Relaxed structures from a DFT study of the aqueous cleavage of the Si-Si bond of SiH2-Si on an edge of a ten-atom cage cut from silicon and capped with H, as on a (100) face (a cluster model of silicon) by HF2⁻; 3 further explicit waters

They can include metastable forms and fragments. Learned potentials proposed many of the starting structures.

The reactants' complex (2 F, 23 H, 3 O and 10 Si atoms, charge -1, singlet), relaxed in B3LYP-D4 in a continuum of water:
38
pbc="F F F"
Si 2.775 -3.064 -1.149
Si 0.819 -3.854 -0.122
Si 0.528 -2.774 1.943
Si 0.36 -0.452 1.633
Si 2.348 0.294 0.632
Si 2.624 -0.743 -1.455
Si 0.774 -0.236 -2.807
Si -1.19 -1.065 -1.827
Si -1.007 -3.384 -1.518
Si -1.494 -0.031 0.257
F -3.708 3.621 0.92
F -2.464 4.187 -0.91
O -2.247 2.791 2.982
O 0.138 3.665 -0.67
O 0.337 3.479 2.133
H 2.962 -3.74 -2.463
H 3.958 -3.381 -0.301
H 0.923 -5.328 0.093
H 1.681 -3.084 2.834
H -0.706 -3.287 2.603
H 0.172 0.207 2.957
H 2.34 1.77 0.457
H 3.497 -0.054 1.515
H 3.87 -0.239 -2.103
H 0.956 -0.817 -4.167
H 0.664 1.244 -2.953
H -2.355 -0.766 -2.71
H -0.823 -4.061 -2.832
H -2.261 -3.908 -0.907
H -2.717 -0.575 0.912
H -1.686 1.428 0.067
H -3.086 3.902 0.002
H -2.821 3.048 2.218
H -2.37 1.835 3.083
H -0.828 3.828 -0.799
H 0.315 2.831 -1.13
H 0.28 3.504 1.153
H -0.56 3.207 2.43

The products' complex (2 F, 23 H, 3 O and 10 Si atoms, charge -1, singlet), relaxed in B3LYP-D4 in a continuum of water:
38
pbc="F F F"
Si 3.64 -0.611 0.159
Si 2.104 -1.349 -1.454
Si 0.002 -1.796 -0.478
Si 0.009 -1.45 1.84
Si 0.689 0.76 2.247
Si 2.769 1.272 1.254
Si 2.447 2.978 -0.324
Si 0.912 2.245 -1.941
Si 1.787 0.359 -3.031
Si -2.062 -1.884 2.884
F -1.312 -2.749 4.21
F -2.882 -0.961 1.492
O -3.26 0.365 -2.293
O -2.918 1.41 0.231
O -3.961 -1.988 -0.825
H 4.936 -0.266 -0.492
H 3.906 -1.696 1.144
H 2.636 -2.569 -2.129
H -0.389 -3.199 -0.796
H -0.989 -0.903 -1.13
H 1.112 -2.297 2.387
H -0.328 1.717 1.73
H 0.792 0.994 3.716
H 3.73 1.731 2.3
H 1.944 4.207 0.352
H 3.732 3.322 -0.997
H 0.605 3.33 -2.915
H 0.851 -0.103 -4.096
H 3.072 0.736 -3.685
H -2.879 -3.063 2.496
H -2.65 -0.876 3.805
H -2.848 0.58 0.756
H -0.355 1.868 -1.26
H -2.375 0.193 -2.651
H -3.092 0.807 -1.424
H -2.047 1.828 0.313
H -3.578 -1.704 0.031
H -3.75 -1.241 -1.425

An intermediate (2 F, 23 H, 3 O and 10 Si atoms, charge -1, singlet), relaxed in B3LYP-D4 in a continuum of water:
38
pbc="F F F"
Si -0.823 0.838 -3.89
Si -2.448 -0.442 -2.783
Si -2.673 0.403 -0.607
Si -0.675 0.243 0.621
Si 1.002 1.383 -0.568
Si 1.23 0.629 -2.776
Si 1.822 -1.633 -2.617
Si 0.218 -2.709 -1.28
Si -1.715 -2.663 -2.615
Si -0.125 -1.996 1.092
F -0.392 -1.694 2.91
F -0.607 1.946 4.77
O 0.788 0.049 4.445
O 2.683 1.366 3.048
O 0.879 3.455 3.012
H -0.679 0.373 -5.3
H -1.241 2.269 -3.941
H -3.749 -0.327 -3.507
H -3.758 -0.334 0.104
H -3.095 1.833 -0.669
H -0.905 1.043 1.862
H 0.701 2.844 -0.538
H 2.317 1.207 0.116
H 2.268 1.442 -3.48
H 3.18 -1.7 -1.996
H 1.964 -2.209 -3.988
H 0.635 -4.157 -1.301
H -2.816 -3.456 -1.989
H -1.535 -3.22 -3.991
H 1.288 -2.358 1.404
H -1.193 -3.034 1.187
H 0.243 3.008 3.611
H -0.012 1.075 4.633
H 0.343 -0.619 3.855
H 2.821 1.023 2.151
H 1.544 0.421 3.913
H 2.108 2.161 2.93
H 0.408 3.541 2.169

An intermediate (2 F, 23 H, 3 O and 10 Si atoms, charge -1, singlet), relaxed in B3LYP-D4 in a continuum of water:
38
pbc="F F F"
Si 0.852 1.964 -3.951
Si 0.064 3.069 -2.04
Si 1.75 2.911 -0.416
Si 2.448 0.715 0.051
Si 2.667 -0.635 -1.861
Si 1.01 -0.33 -3.497
Si -1.045 -1.104 -2.671
Si -1.63 -0.207 -0.565
Si -1.894 2.036 -1.256
Si 1.074 -0.265 1.683
F 2.046 -0.43 3.019
F -1.559 -3.81 2.297
O -0.204 -2.712 4.439
O -2.907 -1.85 2.054
O -1.951 -0.588 4.257
H -0.084 2.187 -5.091
H 2.176 2.516 -4.366
H -0.106 4.524 -2.353
H 1.308 3.543 0.861
H 2.946 3.674 -0.879
H 3.81 0.817 0.667
H 2.703 -2.062 -1.426
H 4.003 -0.341 -2.459
H 1.479 -1.039 -4.73
H -0.936 -2.599 -2.633
H -2.085 -0.83 -3.712
H -0.168 -0.013 -0.137
H -2.392 2.91 -0.145
H -2.929 2.169 -2.331
H -0.026 0.589 2.185
H 0.636 -1.652 1.418
H -2.157 -2.96 2.156
H -0.609 -3.225 3.707
H -0.326 -3.26 5.229
H -2.623 -1.346 1.236
H -1.267 -1.284 4.416
H -1.451 0.208 4.021
H -2.62 -1.288 2.825
